Relaxed structures: R-3m KLuS2(10-14) on R3m GeTe(11-20)

3 cells of KLuS2(10-14) on 4 of GeTe(11-20), with [20-2-1] along [1-10-1]; the film is strained by +3.9% and −1.0% in the plane and −0.3% along its normal. The learned potential PET-MAD placed the film on the substrate, for up to three pairs of terminations. DFT then relaxed up to 6 Å on each side of the interface, with the rest of the substrate held and the rest of the film rigid, and the same atoms of each slab alone.

The interface (44 Ge, 21 K, 21 Lu, 42 S and 44 Te atoms), relaxed in r2SCAN+rVV10:
172
Lattice="8.639 0 0 0.562 12.0039 0 0 0 56" pbc="T T F"
Te 4.105 2.761 7.282
Te 8.424 2.761 7.282
Te 4.386 8.762 7.282
Te 8.705 8.762 7.282
Ge 4.02 0.068 7.551
Ge 8.339 0.068 7.551
Ge 4.301 6.07 7.551
Ge 8.62 6.07 7.551
Ge 2.08 2.937 9.162
Ge 6.399 2.937 9.162
Ge 2.361 8.939 9.162
Ge 6.68 8.939 9.162
Te 2.084 5.783 9.355
Te 6.403 5.783 9.355
Te 2.365 11.785 9.355
Te 6.684 11.785 9.355
Te 4.142 2.795 11.548
Te 8.461 2.795 11.548
Te 4.423 8.796 11.548
Te 8.742 8.796 11.548
Ge 4.233 0.078 11.627
Ge 8.552 0.078 11.627
Ge 4.514 6.08 11.627
Ge 8.833 6.08 11.627
Ge 2.281 2.988 13.612
Ge 6.601 2.988 13.612
Te 2.133 5.795 13.612
Te 6.453 5.795 13.612
Ge 2.562 8.99 13.612
Ge 6.882 8.99 13.612
Te 2.414 11.797 13.612
Te 6.734 11.797 13.612
Te 4.152 2.794 15.7
Te 8.472 2.794 15.7
Ge 4.582 5.989 15.7
Ge 8.901 5.989 15.7
Te 4.433 8.796 15.7
Te 8.753 8.796 15.7
Ge 4.863 11.991 15.7
Ge 9.182 11.991 15.7
Ge 2.281 2.988 17.788
Ge 6.601 2.988 17.788
Te 2.133 5.795 17.788
Te 6.453 5.795 17.788
Ge 2.562 8.99 17.788
Ge 6.882 8.99 17.788
Te 2.414 11.797 17.788
Te 6.734 11.797 17.788
Te 4.152 2.794 19.877
Te 8.472 2.794 19.877
Ge 4.582 5.989 19.877
Ge 8.901 5.989 19.877
Te 4.433 8.796 19.877
Te 8.753 8.796 19.877
Ge 4.863 11.991 19.877
Ge 9.182 11.991 19.877
Ge 2.281 2.988 21.965
Ge 6.601 2.988 21.965
Te 2.133 5.795 21.965
Te 6.453 5.795 21.965
Ge 2.562 8.99 21.965
Ge 6.882 8.99 21.965
Te 2.414 11.797 21.965
Te 6.734 11.797 21.965
Ge 4.204 0.073 23.945
Ge 8.556 0.051 23.938
Te 4.136 2.782 24.03
Te 8.439 2.785 24.03
Ge 8.842 6.029 24.029
Ge 4.517 6.064 23.965
Te 4.419 8.772 24.045
Te 8.708 8.799 24.062
Te 2.052 5.782 26.122
Ge 2.067 2.969 26.23
Ge 6.448 2.982 26.218
Ge 6.728 8.924 26.242
Te 2.444 11.749 26.243
Te 6.472 5.797 26.28
Ge 2.414 8.834 26.328
Te 6.611 11.796 26.288
Ge 8.37 0.069 27.928
Ge 8.705 6.076 27.977
Te 8.441 2.717 28.077
Te 4.028 2.873 28.147
Te 8.738 8.77 28.101
Ge 4.033 0.189 28.188
Te 4.359 8.724 28.271
Ge 4.591 6.003 28.459
S 5.74 5.838 30.607
S 5.668 1.772 31.196
K 8.33 3.923 31.179
K 8.667 11.851 31.214
Lu 3.933 3.725 31.335
K 8.536 7.898 31.278
S 6.072 9.821 31.27
S 2.313 5.916 31.434
Lu 4.175 8.006 31.383
S 2.067 1.853 31.5
S 2.46 9.975 31.523
Lu 4.449 11.848 31.517
S 3.997 3.864 33.959
S 4.176 7.838 34
Lu 2.255 5.905 34.125
K 6.592 5.915 34.094
S 4.345 11.859 34.096
Lu 2.039 1.903 34.167
K 6.401 1.903 34.178
Lu 2.421 9.911 34.179
K 6.783 9.926 34.219
S 0.334 3.969 34.337
S 0.527 7.951 34.353
S 0.71 11.962 34.361
S 2.097 1.895 36.849
S 2.284 5.897 36.849
S 2.471 9.898 36.849
Lu 0.352 3.955 37.039
K 4.671 3.953 37.039
Lu 0.539 7.956 37.039
K 4.858 7.954 37.039
Lu 0.727 11.957 37.039
K 5.046 11.956 37.039
S 7.061 2.013 37.231
S 7.248 6.014 37.231
S 7.436 10.015 37.231
S 0.368 3.896 39.725
S 0.556 7.897 39.725
S 0.743 11.899 39.725
K 2.755 1.952 39.916
Lu 7.076 1.954 39.915
K 2.943 5.954 39.916
Lu 7.263 5.955 39.915
K 3.13 9.955 39.916
Lu 7.45 9.957 39.915
S 5.145 0.012 40.107
S 5.333 4.013 40.107
S 5.52 8.015 40.107
S 7.092 1.895 42.602
S 7.279 5.897 42.602
S 7.467 9.898 42.602
K 1.027 3.953 42.792
Lu 5.347 3.955 42.791
K 1.214 7.954 42.792
Lu 5.535 7.956 42.791
K 1.402 11.956 42.792
Lu 5.722 11.957 42.791
S 3.417 2.013 42.983
S 3.604 6.014 42.983
S 3.792 10.015 42.983
S 5.368 3.956 45.502
S 5.555 7.957 45.502
S 5.742 11.958 45.502
S 1.504 0.059 45.746
Lu 3.468 2.004 45.683
K 7.716 2 45.686
S 1.692 4.06 45.746
Lu 3.655 6.005 45.683
K 7.904 6.001 45.686
S 1.879 8.062 45.746
Lu 3.842 10.007 45.683
K 8.091 10.002 45.686
Lu 1.383 0.046 48.312
Lu 1.571 4.048 48.312
Lu 1.758 8.049 48.312
S 3.354 2.001 48.36
S 3.542 6.002 48.36
S 3.729 10.003 48.36
K 5.787 0.042 48.717
S 8.439 2.103 48.718
K 5.974 4.043 48.717
S 8.626 6.105 48.718
K 6.161 8.044 48.717
S 8.814 10.106 48.718

The strained slab of R-3m KLuS2(10-14) alone (21 K, 21 Lu and 42 S atoms), relaxed in r2SCAN+rVV10:
84
Lattice="8.639 0 0 0.562 12.0039 0 0 0 30.72" pbc="T T F"
K 8.357 3.866 6.54
K 8.548 7.869 6.539
K 8.733 11.868 6.538
S 5.686 1.801 6.563
S 5.872 5.803 6.561
S 6.06 9.804 6.562
S 2.155 1.91 6.923
S 2.342 5.911 6.923
S 2.53 9.912 6.923
Lu 4.103 3.862 6.976
Lu 4.291 7.864 6.977
Lu 4.478 11.865 6.977
S 3.99 3.849 9.528
S 4.177 7.851 9.528
S 4.364 11.852 9.528
Lu 2.038 1.902 9.607
K 6.426 1.909 9.603
Lu 2.225 5.903 9.607
K 6.617 5.913 9.6
Lu 2.413 9.904 9.607
K 6.805 9.915 9.601
S 0.341 3.955 9.781
S 0.528 7.957 9.78
S 0.716 11.958 9.78
S 2.091 1.894 12.299
S 2.278 5.896 12.299
S 2.465 9.897 12.299
Lu 0.346 3.953 12.489
K 4.665 3.952 12.489
Lu 0.533 7.955 12.489
K 4.852 7.953 12.489
Lu 0.721 11.956 12.489
K 5.04 11.954 12.489
S 7.055 2.011 12.68
S 7.242 6.013 12.68
S 7.429 10.014 12.68
S 0.362 3.895 15.175
S 0.55 7.896 15.175
S 0.737 11.898 15.175
K 2.749 1.951 15.365
Lu 7.07 1.953 15.365
K 2.937 5.952 15.365
Lu 7.257 5.954 15.365
K 3.124 9.954 15.365
Lu 7.444 9.955 15.365
S 5.139 0.011 15.556
S 5.327 4.012 15.556
S 5.514 8.013 15.556
S 7.086 1.894 18.051
S 7.273 5.896 18.051
S 7.46 9.897 18.051
K 1.021 3.952 18.241
Lu 5.341 3.953 18.241
K 1.208 7.953 18.241
Lu 5.529 7.955 18.241
K 1.396 11.954 18.241
Lu 5.716 11.956 18.241
S 3.411 2.011 18.432
S 3.598 6.013 18.432
S 3.786 10.014 18.432
S 5.361 3.955 20.952
S 5.549 7.956 20.952
S 5.736 11.957 20.952
Lu 3.462 2.003 21.132
K 7.71 1.998 21.136
Lu 3.649 6.004 21.132
K 7.897 6 21.136
Lu 3.836 10.005 21.132
K 8.085 10.001 21.136
S 1.498 0.058 21.195
S 1.686 4.059 21.195
S 1.873 8.06 21.195
Lu 1.377 0.045 23.761
S 3.348 2 23.81
Lu 1.564 4.046 23.761
S 3.535 6.001 23.81
Lu 1.752 8.048 23.761
S 3.723 10.002 23.81
K 5.781 0.04 24.166
S 8.433 2.102 24.168
K 5.968 4.042 24.166
S 8.62 6.104 24.168
K 6.155 8.043 24.166
S 8.807 10.105 24.168
